Relaxed structures from a DFT study of a neutral Bi atom on Si's site in H-covered Si(110)

They can include metastable forms and reference structures, such as a clean host or a free molecule. Learned potentials proposed many of the starting structures, and made any amorphous part.

A slab (BiH24Si107, net moment 1 μB), relaxed in r2SCAN+rVV10 with the first 24 atoms held:
132
Lattice="11.5311 0 0 0 10.8716 0 0 0 30" pbc="T T F"
H 0 0.499 6
H 3.844 0.499 6
H 7.687 0.499 6
H 1.922 3.578 6
H 5.766 3.578 6
H 9.609 3.578 6
H 0 5.934 6
H 3.844 5.934 6
H 7.687 5.934 6
H 1.922 9.014 6
H 5.766 9.014 6
H 9.609 9.014 6
Si 0 1.359 7.217
Si 3.844 1.359 7.217
Si 7.687 1.359 7.217
Si 1.922 2.718 7.217
Si 5.766 2.718 7.217
Si 9.609 2.718 7.217
Si 0 6.795 7.217
Si 3.844 6.795 7.217
Si 7.687 6.795 7.217
Si 1.922 8.154 7.217
Si 5.766 8.154 7.217
Si 9.609 8.154 7.217
Si 0 -0.001 9.13
Si 3.844 -0.001 9.131
Si 7.688 -0.001 9.131
Si 1.922 4.078 9.13
Si 5.766 4.078 9.129
Si 9.609 4.078 9.13
Si 0 5.435 9.13
Si 3.844 5.435 9.13
Si 7.687 5.435 9.13
Si 1.922 9.514 9.13
Si 5.766 9.514 9.13
Si 9.609 9.514 9.13
Si 0 1.359 11.049
Si 1.922 2.718 11.05
Si 5.766 2.717 11.046
Si 9.609 2.718 11.05
Si 0 6.795 11.049
Si 3.844 6.796 11.049
Si 7.687 6.796 11.049
Si 1.922 8.154 11.049
Si 5.766 8.154 11.05
Si 9.609 8.154 11.049
Si 3.844 1.359 11.05
Si 7.687 1.359 11.05
Si 0 0.001 12.97
Si 3.844 0 12.973
Si 7.687 0 12.973
Si 1.922 4.077 12.971
Si 5.766 4.078 12.964
Si 9.609 4.077 12.971
Si 0 5.436 12.971
Si 3.844 5.437 12.971
Si 7.687 5.437 12.971
Si 1.922 9.512 12.971
Si 5.766 9.512 12.972
Si 9.609 9.512 12.971
Si 0 1.362 14.89
Si 3.844 1.358 14.895
Si 7.687 1.358 14.895
Si 1.923 2.719 14.893
Si 5.766 2.718 14.883
Si 9.608 2.719 14.893
Si 0 6.795 14.893
Si 3.844 6.794 14.894
Si 7.688 6.794 14.894
Si 1.922 8.155 14.893
Si 5.766 8.153 14.895
Si 9.609 8.155 14.893
Si 0 0.006 16.811
Si 3.844 0 16.82
Si 7.687 0 16.82
Si 1.921 4.077 16.815
Si 5.766 4.077 16.803
Si 9.61 4.077 16.815
Si 0 5.437 16.816
Si 3.843 5.435 16.816
Si 7.688 5.435 16.816
Si 1.919 9.516 16.813
Si 5.766 9.512 16.817
Si 9.612 9.516 16.813
Si 0 1.359 18.737
Si 3.842 1.359 18.743
Si 7.689 1.359 18.743
Si 1.922 2.718 18.737
Si 5.766 2.71 18.723
Si 9.609 2.718 18.737
Si 0 6.792 18.74
Si 3.838 6.802 18.732
Si 7.693 6.802 18.732
Si 1.917 8.16 18.735
Si 5.766 8.153 18.74
Si 9.614 8.16 18.735
Si 5.765 4.149 20.556
Si 0 -0.001 20.656
Si 3.854 0.007 20.667
Si 7.677 0.007 20.667
Si 1.925 4.067 20.662
Si 9.606 4.067 20.662
Si 0 5.424 20.656
Si 3.831 5.447 20.661
Si 7.7 5.447 20.66
Si 1.926 9.517 20.657
Si 5.766 9.509 20.661
Si 9.605 9.517 20.657
Si 0 1.367 22.562
Si 1.917 2.694 22.568
Si 9.614 2.694 22.567
Si 0 6.794 22.56
Si 3.842 6.81 22.575
Si 7.689 6.81 22.575
Si 1.914 8.144 22.566
Si 5.765 8.15 22.576
Si 9.617 8.144 22.566
Si 3.745 1.245 22.656
Si 7.786 1.245 22.656
Bi 5.765 2.801 23.458
H 3.474 0.258 23.744
H 8.057 0.259 23.745
H 0 0.494 23.776
H 1.917 3.567 23.783
H 9.614 3.567 23.783
H 0 5.927 23.779
H 3.836 5.932 23.786
H 7.695 5.932 23.786
H 1.898 9.004 23.787
H 5.766 9.031 23.785
H 9.633 9.004 23.787
H 5.766 1.954 25.097

A slab (BiH24Si107, net moment 1 μB), relaxed in r2SCAN+rVV10 with the first 24 atoms held:
132
Lattice="11.5311 0 0 0 10.8716 0 0 0 30" pbc="T T F"
H 0 0.499 6
H 3.844 0.499 6
H 7.687 0.499 6
H 1.922 3.578 6
H 5.766 3.578 6
H 9.609 3.578 6
H 0 5.934 6
H 3.844 5.934 6
H 7.687 5.934 6
H 1.922 9.014 6
H 5.766 9.014 6
H 9.609 9.014 6
Si 0 1.359 7.217
Si 3.844 1.359 7.217
Si 7.687 1.359 7.217
Si 1.922 2.718 7.217
Si 5.766 2.718 7.217
Si 9.609 2.718 7.217
Si 0 6.795 7.217
Si 3.844 6.795 7.217
Si 7.687 6.795 7.217
Si 1.922 8.154 7.217
Si 5.766 8.154 7.217
Si 9.609 8.154 7.217
Si 0 -0.001 9.13
Si 1.922 4.077 9.131
Si 5.766 4.078 9.128
Si 9.609 4.077 9.131
Si 0 5.435 9.13
Si 3.844 5.436 9.131
Si 7.687 5.436 9.131
Si 1.921 9.513 9.13
Si 5.766 9.513 9.131
Si 9.61 9.513 9.13
Si 3.844 10.87 9.13
Si 7.687 10.87 9.13
Si 0 1.359 11.049
Si 3.844 1.357 11.049
Si 7.687 1.357 11.049
Si 1.923 2.715 11.048
Si 5.765 2.716 11.042
Si 9.608 2.715 11.048
Si 0 6.794 11.049
Si 1.921 8.153 11.048
Si 9.61 8.153 11.048
Si 3.844 6.797 11.051
Si 7.687 6.797 11.051
Si 5.766 8.155 11.05
Si 0 -0.001 12.97
Si 1.925 4.075 12.968
Si 5.765 4.076 12.959
Si 9.606 4.075 12.968
Si 0 5.426 12.964
Si 3.844 5.436 12.97
Si 7.687 5.436 12.97
Si 1.921 9.51 12.971
Si 5.765 9.511 12.974
Si 9.61 9.51 12.971
Si 3.843 10.87 12.972
Si 7.688 10.87 12.972
Si 0 1.367 14.885
Si 3.843 1.356 14.894
Si 7.688 1.356 14.894
Si 1.925 2.717 14.889
Si 5.765 2.714 14.88
Si 9.607 2.717 14.889
Si 0 6.778 14.885
Si 3.842 6.791 14.897
Si 7.688 6.791 14.897
Si 1.914 8.14 14.884
Si 5.765 8.147 14.896
Si 9.617 8.14 14.884
Si 0 0.016 16.803
Si 1.922 4.072 16.814
Si 5.765 4.078 16.792
Si 9.609 4.072 16.814
Si 0 5.429 16.814
Si 3.842 5.433 16.821
Si 7.689 5.433 16.821
Si 1.899 9.504 16.797
Si 5.766 9.507 16.816
Si 9.632 9.504 16.797
Si 3.828 10.846 16.8
Si 7.703 10.846 16.8
Si 5.765 2.562 18.565
Si 3.809 1.314 18.724
Si 7.722 1.314 18.724
Si 0 1.367 18.734
Si 1.926 2.72 18.742
Si 9.605 2.72 18.742
Si 0 6.774 18.743
Si 3.83 6.816 18.725
Si 7.701 6.816 18.725
Si 5.766 8.148 18.737
Si 1.903 8.156 18.726
Si 9.628 8.156 18.726
Si 0 0.011 20.652
Si 1.901 4.063 20.677
Si 9.63 4.062 20.677
Si 0 5.424 20.675
Si 3.645 5.6 20.704
Si 7.886 5.6 20.704
Si 1.908 9.504 20.654
Si 5.766 9.503 20.658
Si 9.623 9.504 20.654
Si 3.837 10.852 20.659
Si 7.694 10.852 20.659
Bi 5.765 3.999 20.827
Si 0 1.365 22.574
Si 1.931 2.696 22.587
Si 9.6 2.696 22.587
Si 0 6.795 22.584
Si 3.805 6.889 22.644
Si 7.726 6.889 22.644
Si 1.874 8.201 22.611
Si 5.765 8.179 22.596
Si 9.657 8.201 22.611
Si 3.759 1.22 22.655
Si 7.772 1.221 22.655
Si 5.766 2.353 22.983
H 3.522 0.252 23.77
H 8.008 0.253 23.77
H 0 0.489 23.785
H 1.939 3.563 23.806
H 9.592 3.563 23.806
H 0 5.933 23.807
H 3.816 5.961 23.817
H 7.715 5.961 23.817
H 1.783 9.108 23.796
H 5.766 9.093 23.781
H 9.748 9.108 23.796
H 5.765 3.263 24.166

A slab (BiH24Si107, net moment 1 μB), relaxed in r2SCAN+rVV10 with the first 24 atoms held:
132
Lattice="11.5311 0 0 0 10.8716 0 0 0 30" pbc="T T F"
H 0 0.499 6
H 3.844 0.499 6
H 7.687 0.499 6
H 1.922 3.578 6
H 5.766 3.578 6
H 9.609 3.578 6
H 0 5.934 6
H 3.844 5.934 6
H 7.687 5.934 6
H 1.922 9.014 6
H 5.766 9.014 6
H 9.609 9.014 6
Si 0 1.359 7.217
Si 3.844 1.359 7.217
Si 7.687 1.359 7.217
Si 1.922 2.718 7.217
Si 5.766 2.718 7.217
Si 9.609 2.718 7.217
Si 0 6.795 7.217
Si 3.844 6.795 7.217
Si 7.687 6.795 7.217
Si 1.922 8.154 7.217
Si 5.766 8.154 7.217
Si 9.609 8.154 7.217
Si 0 -0.001 9.13
Si 1.923 4.08 9.13
Si 5.766 4.081 9.122
Si 9.608 4.08 9.13
Si 0 5.435 9.131
Si 3.844 5.437 9.131
Si 7.687 5.437 9.131
Si 1.921 9.512 9.13
Si 5.766 9.511 9.132
Si 9.61 9.512 9.13
Si 3.844 10.868 9.13
Si 7.687 10.868 9.13
Si 0 1.368 11.044
Si 3.844 1.358 11.047
Si 7.687 1.358 11.047
Si 1.925 2.718 11.047
Si 5.766 2.716 11.031
Si 9.606 2.718 11.047
Si 0 6.794 11.052
Si 3.842 6.796 11.053
Si 7.689 6.796 11.053
Si 1.921 8.155 11.052
Si 5.766 8.154 11.055
Si 9.61 8.155 11.052
Si 5.766 4.077 12.946
Si 0 0.017 12.965
Si 3.842 0.002 12.973
Si 7.689 0.002 12.973
Si 1.925 4.073 12.969
Si 9.607 4.073 12.969
Si 0 5.422 12.965
Si 3.842 5.435 12.974
Si 7.689 5.435 12.974
Si 1.913 9.525 12.965
Si 5.766 9.518 12.977
Si 9.618 9.525 12.965
Si 0 1.358 14.899
Si 3.84 1.357 14.899
Si 7.692 1.357 14.899
Si 1.92 2.72 14.897
Si 5.765 2.711 14.852
Si 9.611 2.72 14.897
Si 0 6.774 14.884
Si 3.827 6.819 14.88
Si 7.704 6.819 14.88
Si 1.897 8.157 14.876
Si 5.766 8.157 14.897
Si 9.634 8.157 14.876
Si 5.766 4.253 16.598
Si 0 0.004 16.826
Si 1.922 4.078 16.821
Si 9.609 4.078 16.822
Si 0 5.434 16.823
Si 3.805 5.486 16.808
Si 7.726 5.486 16.807
Si 1.901 9.489 16.814
Si 5.766 9.506 16.826
Si 9.63 9.489 16.814
Si 3.823 10.829 16.793
Si 7.708 10.829 16.793
Si 3.628 1.189 18.76
Si 7.903 1.189 18.76
Si 0 1.361 18.754
Si 1.892 2.736 18.755
Bi 5.766 2.738 18.784
Si 9.639 2.736 18.755
Si 0 6.783 18.754
Si 3.843 6.795 18.765
Si 7.688 6.795 18.765
Si 1.917 8.152 18.759
Si 5.766 8.153 18.755
Si 9.614 8.152 18.759
Si 0 0.006 20.681
Si 1.926 4.078 20.689
Si 9.605 4.078 20.689
Si 0 5.431 20.682
Si 3.808 5.492 20.728
Si 7.723 5.492 20.728
Si 1.893 9.481 20.706
Si 5.766 9.503 20.681
Si 9.638 9.481 20.706
Si 3.818 10.82 20.719
Si 7.713 10.82 20.719
Si 5.766 4.248 20.973
Si 0 1.367 22.596
Si 3.832 1.354 22.602
Si 7.699 1.355 22.602
Si 1.92 2.71 22.597
Si 9.611 2.71 22.597
Si 0 6.758 22.622
Si 3.819 6.85 22.64
Si 7.712 6.851 22.64
Si 1.878 8.151 22.64
Si 5.765 8.163 22.61
Si 9.653 8.151 22.64
Si 5.766 2.683 22.713
H 0 0.496 23.81
H 3.809 0.477 23.813
H 7.722 0.477 23.813
H 1.93 3.583 23.811
H 9.601 3.583 23.811
H 0 5.86 23.817
H 3.835 5.947 23.832
H 7.696 5.947 23.832
H 1.83 9.052 23.832
H 5.765 9.064 23.803
H 9.701 9.052 23.832
H 5.765 3.405 24.022

A slab (BiH24Si107, net moment 1 μB), relaxed in r2SCAN+rVV10 with the first 24 atoms held:
132
Lattice="11.5311 0 0 0 10.8716 0 0 0 30" pbc="T T F"
H 0 0.499 6
H 3.844 0.499 6
H 7.687 0.499 6
H 1.922 3.578 6
H 5.766 3.578 6
H 9.609 3.578 6
H 0 5.934 6
H 3.844 5.934 6
H 7.687 5.934 6
H 1.922 9.014 6
H 5.766 9.014 6
H 9.609 9.014 6
Si 0 1.359 7.217
Si 3.844 1.359 7.217
Si 7.687 1.359 7.217
Si 1.922 2.718 7.217
Si 5.766 2.718 7.217
Si 9.609 2.718 7.217
Si 0 6.795 7.217
Si 3.844 6.795 7.217
Si 7.687 6.795 7.217
Si 1.922 8.154 7.217
Si 5.766 8.154 7.217
Si 9.609 8.154 7.217
Si 0 0.001 9.133
Si 1.924 4.078 9.129
Si 5.765 4.083 9.116
Si 9.606 4.078 9.129
Si 0 5.429 9.126
Si 3.843 5.438 9.131
Si 7.688 5.438 9.131
Si 1.92 9.512 9.132
Si 5.765 9.512 9.134
Si 9.61 9.512 9.132
Si 3.842 10.87 9.132
Si 7.689 10.87 9.132
Si 0 1.373 11.045
Si 1.924 2.722 11.049
Si 5.765 2.717 11.024
Si 9.607 2.722 11.049
Si 0 6.78 11.046
Si 1.912 8.144 11.046
Si 9.619 8.144 11.046
Si 3.842 1.36 11.052
Si 7.689 1.36 11.052
Si 3.841 6.795 11.054
Si 7.69 6.795 11.054
Si 5.765 8.15 11.056
Si 5.765 4.084 12.928
Si 0 0.024 12.965
Si 1.919 4.074 12.978
Si 9.611 4.074 12.978
Si 0 5.437 12.98
Si 3.839 5.438 12.978
Si 7.692 5.438 12.978
Si 1.896 9.512 12.956
Si 5.766 9.511 12.977
Si 9.635 9.512 12.956
Si 3.826 10.848 12.959
Si 7.704 10.848 12.959
Si 5.765 2.547 14.678
Si 3.806 1.31 14.887
Si 7.725 1.31 14.887
Si 0 1.359 14.908
Si 1.922 2.717 14.903
Si 9.609 2.717 14.903
Si 0 6.791 14.907
Si 3.821 6.839 14.872
Si 7.71 6.839 14.871
Si 1.9 8.179 14.893
Si 5.765 8.16 14.906
Si 9.631 8.179 14.893
Si 0 0.007 16.84
Si 1.89 4.06 16.838
Bi 5.765 4.067 16.848
Si 9.641 4.06 16.838
Si 0 5.437 16.838
Si 3.625 5.609 16.838
Si 7.906 5.609 16.838
Si 1.917 9.509 16.843
Si 5.765 9.51 16.837
Si 9.614 9.509 16.843
Si 3.841 10.867 16.841
Si 7.689 10.867 16.841
Si 3.807 1.307 18.799
Si 7.723 1.307 18.799
Si 0 1.355 18.773
Si 1.923 2.714 18.771
Si 9.608 2.714 18.771
Si 0 6.791 18.77
Si 3.822 6.838 18.807
Si 7.708 6.838 18.806
Si 1.9 8.179 18.793
Si 5.765 8.162 18.769
Si 9.631 8.179 18.793
Si 5.765 2.549 19.019
Si 0 0.026 20.72
Si 1.921 4.072 20.691
Si 9.61 4.072 20.691
Si 0 5.431 20.688
Si 3.839 5.433 20.696
Si 7.691 5.433 20.696
Si 1.893 9.508 20.732
Si 5.765 9.509 20.698
Si 9.638 9.508 20.732
Si 3.824 10.844 20.725
Si 7.707 10.844 20.725
Si 5.765 4.078 20.782
Si 0 1.394 22.626
Si 3.838 1.363 22.623
Si 7.693 1.363 22.623
Si 1.928 2.723 22.614
Si 9.603 2.723 22.615
Si 0 6.764 22.622
Si 3.841 6.797 22.61
Si 7.69 6.797 22.61
Si 1.907 8.122 22.628
Si 5.765 8.136 22.604
Si 9.624 8.122 22.628
Si 5.765 2.701 22.685
H 0 0.512 23.834
H 3.814 0.489 23.836
H 7.717 0.489 23.836
H 1.943 3.614 23.815
H 9.588 3.614 23.815
H 0 5.869 23.819
H 3.85 5.912 23.815
H 7.68 5.912 23.815
H 1.907 8.99 23.845
H 5.765 9.013 23.815
H 9.624 8.99 23.845
H 5.765 3.517 23.938

A slab (BiH24Si107, net moment 1 μB), relaxed in r2SCAN+rVV10 with the first 24 atoms held:
132
Lattice="11.5311 0 0 0 10.8716 0 0 0 30" pbc="T T F"
H 0 0.499 6
H 3.844 0.499 6
H 7.687 0.499 6
H 1.922 3.578 6
H 5.766 3.578 6
H 9.609 3.578 6
H 0 5.934 6
H 3.844 5.934 6
H 7.687 5.934 6
H 1.922 9.014 6
H 5.766 9.014 6
H 9.609 9.014 6
Si 0 1.359 7.217
Si 3.844 1.359 7.217
Si 7.687 1.359 7.217
Si 1.922 2.718 7.217
Si 5.766 2.718 7.217
Si 9.609 2.718 7.217
Si 0 6.795 7.217
Si 3.844 6.795 7.217
Si 7.687 6.795 7.217
Si 1.922 8.154 7.217
Si 5.766 8.154 7.217
Si 9.609 8.154 7.217
Si 0 0.018 9.133
Si 1.918 4.076 9.136
Si 5.765 4.092 9.103
Si 9.613 4.076 9.136
Si 0 5.44 9.138
Si 3.836 5.44 9.139
Si 7.695 5.44 9.139
Si 1.901 9.516 9.122
Si 5.765 9.512 9.135
Si 9.63 9.516 9.122
Si 3.828 10.852 9.12
Si 7.703 10.852 9.12
Si 5.765 2.56 10.856
Si 3.808 1.316 11.045
Si 7.723 1.316 11.045
Si 3.821 6.841 11.031
Si 7.71 6.841 11.031
Si 0 1.363 11.067
Si 1.922 2.722 11.062
Si 9.609 2.722 11.062
Si 0 6.792 11.065
Si 1.9 8.181 11.053
Si 5.765 8.164 11.064
Si 9.631 8.181 11.053
Si 0 0.013 13
Si 3.84 0 12.998
Si 7.69 0 12.998
Si 1.889 4.064 12.998
Bi 5.765 4.077 13.019
Si 9.642 4.064 12.998
Si 0 5.442 12.999
Si 3.623 5.614 13.001
Si 7.908 5.614 13.001
Si 1.916 9.514 13
Si 5.766 9.515 12.996
Si 9.615 9.514 13
Si 0 1.363 14.932
Si 1.922 2.721 14.934
Si 9.609 2.721 14.934
Si 0 6.795 14.932
Si 1.899 8.184 14.949
Si 5.765 8.166 14.929
Si 9.632 8.184 14.949
Si 3.805 1.313 14.954
Si 7.726 1.313 14.954
Si 3.821 6.845 14.968
Si 7.71 6.844 14.968
Si 5.765 2.547 15.178
Si 0 0.028 16.875
Si 1.92 4.079 16.859
Si 5.765 4.088 16.925
Si 9.611 4.079 16.859
Si 0 5.441 16.858
Si 3.839 5.442 16.86
Si 7.692 5.442 16.86
Si 1.896 9.515 16.886
Si 5.765 9.514 16.858
Si 9.635 9.516 16.886
Si 3.826 10.852 16.882
Si 7.705 10.852 16.882
Si 0 1.38 18.793
Si 3.842 1.366 18.788
Si 7.689 1.366 18.788
Si 1.925 2.729 18.789
Si 5.765 2.724 18.833
Si 9.606 2.729 18.789
Si 0 6.781 18.794
Si 3.842 6.796 18.787
Si 7.689 6.796 18.787
Si 1.913 8.145 18.795
Si 9.618 8.145 18.795
Si 5.765 8.153 18.778
Si 0 0.007 20.704
Si 3.842 0.003 20.705
Si 7.689 0.003 20.705
Si 1.926 4.081 20.713
Si 9.605 4.081 20.713
Si 0 5.431 20.715
Si 3.844 5.443 20.715
Si 7.687 5.443 20.715
Si 1.919 9.516 20.707
Si 5.765 9.517 20.697
Si 9.611 9.516 20.707
Si 5.765 4.083 20.751
Si 0 1.369 22.619
Si 3.843 1.362 22.623
Si 7.688 1.362 22.623
Si 1.924 2.708 22.62
Si 9.607 2.708 22.62
Si 0 6.807 22.621
Si 3.843 6.817 22.621
Si 7.688 6.818 22.62
Si 1.918 8.154 22.622
Si 5.765 8.158 22.614
Si 9.613 8.155 22.622
Si 5.765 2.704 22.651
H 0 0.493 23.83
H 3.833 0.479 23.83
H 7.698 0.48 23.83
H 1.925 3.582 23.833
H 9.607 3.583 23.833
H 0 5.936 23.836
H 3.847 5.942 23.833
H 7.684 5.942 23.833
H 1.913 9.028 23.835
H 5.765 9.04 23.822
H 9.617 9.029 23.835
H 5.766 3.553 23.882

A slab (BiH23Si107), relaxed in r2SCAN+rVV10 with the first 24 atoms held:
131
Lattice="11.5311 0 0 0 10.8716 0 0 0 30" pbc="T T F"
H 0 0.499 6
H 3.844 0.499 6
H 7.687 0.499 6
H 1.922 3.578 6
H 5.766 3.578 6
H 9.609 3.578 6
H 0 5.934 6
H 3.844 5.934 6
H 7.687 5.934 6
H 1.922 9.014 6
H 5.766 9.014 6
H 9.609 9.014 6
Si 0 1.359 7.217
Si 3.844 1.359 7.217
Si 7.687 1.359 7.217
Si 1.922 2.718 7.217
Si 5.766 2.718 7.217
Si 9.609 2.718 7.217
Si 0 6.795 7.217
Si 3.844 6.795 7.217
Si 7.687 6.795 7.217
Si 1.922 8.154 7.217
Si 5.766 8.154 7.217
Si 9.609 8.154 7.217
Si 0 -0.001 9.13
Si 3.844 0 9.13
Si 7.687 0 9.13
Si 1.922 4.078 9.13
Si 5.766 4.077 9.132
Si 9.609 4.078 9.13
Si 0 5.435 9.13
Si 3.844 5.435 9.13
Si 7.687 5.435 9.13
Si 1.922 9.514 9.13
Si 5.766 9.514 9.13
Si 9.609 9.514 9.13
Si 0 1.359 11.048
Si 1.922 2.718 11.049
Si 9.609 2.718 11.049
Si 0 6.795 11.049
Si 3.844 6.795 11.048
Si 7.687 6.795 11.049
Si 1.922 8.153 11.049
Si 5.765 8.154 11.049
Si 9.609 8.153 11.049
Si 3.844 1.359 11.05
Si 7.687 1.359 11.05
Si 5.765 2.718 11.052
Si 0 -0.001 12.969
Si 3.844 0 12.972
Si 7.687 0 12.972
Si 1.922 4.077 12.97
Si 5.766 4.076 12.976
Si 9.609 4.077 12.97
Si 0 5.436 12.97
Si 3.844 5.436 12.97
Si 7.687 5.436 12.97
Si 1.922 9.512 12.97
Si 5.765 9.512 12.97
Si 9.609 9.512 12.97
Si 0 1.36 14.888
Si 3.844 1.359 14.894
Si 7.687 1.359 14.894
Si 1.923 2.718 14.891
Si 5.765 2.719 14.902
Si 9.608 2.718 14.891
Si 0 6.795 14.892
Si 3.844 6.793 14.892
Si 7.687 6.793 14.892
Si 1.923 8.154 14.892
Si 5.765 8.154 14.892
Si 9.608 8.154 14.892
Si 0 0.004 16.81
Si 3.844 0.002 16.817
Si 7.687 0.002 16.817
Si 1.922 4.075 16.812
Si 5.765 4.074 16.831
Si 9.609 4.075 16.812
Si 0 5.433 16.811
Si 3.844 5.434 16.813
Si 7.687 5.434 16.813
Si 1.921 9.515 16.812
Si 5.766 9.513 16.814
Si 9.61 9.515 16.812
Si 0 1.36 18.732
Si 3.843 1.36 18.741
Si 7.688 1.36 18.741
Si 1.922 2.719 18.735
Si 9.609 2.719 18.735
Si 0 6.79 18.732
Si 3.84 6.799 18.728
Si 7.691 6.799 18.728
Si 1.918 8.153 18.729
Si 5.766 8.152 18.732
Si 9.613 8.153 18.729
Si 5.765 2.716 18.763
Si 3.843 5.445 20.648
Si 7.688 5.445 20.649
Si 1.921 9.509 20.65
Si 9.61 9.509 20.65
Si 0 10.868 20.647
Si 1.926 4.076 20.656
Si 5.765 4.096 20.669
Si 9.605 4.076 20.656
Si 0 5.431 20.653
Si 5.765 9.506 20.655
Si 3.846 10.865 20.653
Si 7.685 10.865 20.653
Si 3.773 1.3 22.593
Si 7.758 1.3 22.593
Si 0 1.361 22.555
Si 1.908 2.697 22.558
Si 9.623 2.697 22.558
Si 0 6.797 22.563
Si 3.839 6.809 22.563
Si 7.692 6.809 22.563
Si 1.916 8.146 22.564
Si 5.765 8.145 22.569
Si 9.615 8.146 22.564
Bi 5.766 2.982 23.122
H 3.662 0.387 23.772
H 7.869 0.387 23.772
H 0 0.491 23.771
H 1.919 3.561 23.779
H 9.612 3.561 23.779
H 0 5.926 23.778
H 3.835 5.932 23.775
H 7.696 5.932 23.775
H 1.91 9.017 23.778
H 5.765 9.023 23.78
H 9.621 9.017 23.779
